Relaxed structures: Fm-3m TiN(100) on P63/mmc Lu(0001)

6 cells of TiN(100) on 5 of Lu(0001), with [01-1] along [1-100]; the film is strained by +1.3% and −2.5% in the plane and +0.4% along its normal. The learned potential PET-MAD placed the film on the substrate, for up to three pairs of terminations. DFT then relaxed up to 6 Å on each side of the interface, with the rest of the substrate held and the rest of the film rigid, and the same atoms of each slab alone.

The interface (25 Lu, 36 N and 36 Ti atoms), relaxed in r2SCAN+rVV10:
97
Lattice="0 6.0619 0 -8.7496 -3.0309 0 0 0 38.4" pbc="T T F"
Lu -7.003 -2.031 7.289
Lu -5.253 1 7.289
Lu -1.753 1 7.289
Lu -3.503 4.031 7.289
Lu -0.003 4.031 7.289
Lu -5.252 -1.01 9.915
Lu -7.002 2.021 9.915
Lu -3.503 2.021 9.915
Lu -0.003 2.021 9.915
Lu -1.752 5.052 9.915
Lu -7 -2.021 12.629
Lu -5.25 1.01 12.629
Lu -1.75 1.01 12.629
Lu -3.5 4.041 12.629
Lu 0 4.041 12.629
Lu -5.284 -0.987 15.341
Lu -3.481 2.039 15.342
Lu -0.012 2.035 15.335
Lu -6.974 2.036 15.369
Lu -1.757 5.057 15.372
Lu -7.193 -2.138 18.148
Lu -5.02 0.86 18.143
Lu -8.679 0.887 18.181
Lu -1.707 0.906 18.154
Lu -3.824 3.888 18.154
N -7.396 -2.17 20.435
N -7.446 0.861 20.375
N -4.529 0.857 20.426
N -1.592 0.864 20.433
N -4.458 3.889 20.41
N -1.552 3.887 20.36
Ti -5.965 -0.658 20.636
Ti -3.017 -0.656 20.641
Ti -5.969 2.374 20.632
Ti -3.026 2.369 20.646
Ti -0.123 2.357 20.665
Ti -0.127 5.43 20.67
N -5.953 -0.656 22.641
N -3.04 -0.652 22.644
Ti -7.417 0.861 22.648
Ti -4.497 0.858 22.635
N -5.952 2.378 22.64
N -3.04 2.374 22.643
Ti -4.495 3.894 22.632
Ti -7.409 -2.169 22.656
Ti -1.581 0.859 22.662
N -0.122 2.373 22.658
Ti -1.577 3.893 22.663
N -0.119 5.411 22.66
Ti -5.951 -0.653 24.734
Ti -3.039 -0.655 24.734
Ti -5.953 2.376 24.734
Ti -3.04 2.377 24.736
Ti -0.121 2.378 24.738
Ti -0.122 5.406 24.736
N -7.412 -2.169 24.778
N -7.412 0.862 24.774
N -4.496 0.861 24.773
N -1.581 0.861 24.782
N -4.497 3.892 24.771
N -1.581 3.892 24.778
Ti -7.413 -2.169 26.886
N -5.953 -0.655 26.857
N -3.036 -0.655 26.857
Ti -7.413 0.862 26.886
Ti -4.496 0.862 26.886
Ti -1.58 0.862 26.886
N -5.953 2.376 26.857
N -3.036 2.376 26.857
N -0.12 2.376 26.857
Ti -4.496 3.893 26.886
Ti -1.58 3.893 26.886
N -0.12 5.407 26.857
N -7.411 -2.171 28.991
Ti -5.954 -0.656 28.971
Ti -3.038 -0.656 28.971
N -7.411 0.86 28.991
N -4.494 0.86 28.991
N -1.578 0.86 28.991
Ti -5.954 2.375 28.971
Ti -3.038 2.375 28.971
Ti -0.121 2.375 28.971
N -4.494 3.891 28.991
N -1.578 3.891 28.991
Ti -0.121 5.406 28.971
Ti -7.411 -2.172 30.977
Ti -7.411 0.859 30.977
Ti -4.494 0.859 30.977
Ti -1.578 0.859 30.977
Ti -4.494 3.89 30.977
Ti -1.578 3.89 30.977
N -5.951 -0.654 31.166
N -3.035 -0.654 31.166
N -5.951 2.377 31.166
N -3.035 2.377 31.166
N -0.118 2.377 31.166
N -0.118 5.408 31.166

The strained slab of Fm-3m TiN(100) alone (36 N and 36 Ti atoms), relaxed in r2SCAN+rVV10:
72
Lattice="0 6.0619 0 -8.7496 -3.0309 0 0 0 24" pbc="T T F"
N -7.58 -2.144 6.664
N -7.58 0.887 6.664
N -4.663 0.887 6.664
N -1.747 0.887 6.664
N -4.664 3.918 6.664
N -1.746 3.918 6.664
Ti -6.122 -0.628 6.84
Ti -3.205 -0.628 6.84
Ti -6.122 2.402 6.84
Ti -3.205 2.403 6.84
Ti -0.289 2.402 6.84
Ti -0.289 5.434 6.841
N -6.122 -0.628 8.818
N -3.205 -0.628 8.818
N -6.122 2.403 8.818
N -3.205 2.403 8.818
N -0.289 2.403 8.818
N -0.289 5.434 8.818
Ti -7.58 -2.143 8.866
Ti -7.58 0.887 8.866
Ti -4.663 0.887 8.866
Ti -1.747 0.888 8.866
Ti -4.663 3.918 8.866
Ti -1.747 3.918 8.866
Ti -6.122 -0.628 10.915
Ti -3.205 -0.628 10.915
Ti -6.121 2.403 10.915
Ti -3.205 2.403 10.915
Ti -0.288 2.403 10.915
Ti -0.288 5.434 10.915
N -7.58 -2.144 10.975
N -7.58 0.887 10.975
N -4.663 0.887 10.976
N -1.747 0.887 10.975
N -4.663 3.918 10.975
N -1.747 3.918 10.976
N -6.121 -0.628 13.046
N -3.204 -0.628 13.046
N -6.121 2.403 13.046
N -3.204 2.403 13.046
N -0.288 2.403 13.046
N -0.288 5.434 13.046
Ti -7.581 -2.143 13.076
Ti -7.581 0.888 13.076
Ti -4.664 0.888 13.076
Ti -1.748 0.888 13.076
Ti -4.664 3.919 13.076
Ti -1.748 3.919 13.076
N -7.579 -2.144 15.18
Ti -6.122 -0.629 15.16
Ti -3.206 -0.629 15.16
N -7.579 0.887 15.18
N -4.662 0.887 15.18
N -1.746 0.887 15.18
Ti -6.122 2.402 15.16
Ti -3.206 2.402 15.16
Ti -0.289 2.402 15.16
N -4.662 3.918 15.18
N -1.746 3.918 15.18
Ti -0.289 5.433 15.16
Ti -7.579 -2.145 17.167
Ti -7.579 0.886 17.167
Ti -4.662 0.886 17.167
Ti -1.746 0.886 17.167
Ti -4.662 3.917 17.167
Ti -1.746 3.917 17.167
N -6.119 -0.628 17.355
N -3.203 -0.627 17.355
N -6.119 2.404 17.355
N -3.203 2.403 17.355
N -0.286 2.404 17.355
N -0.286 5.434 17.355
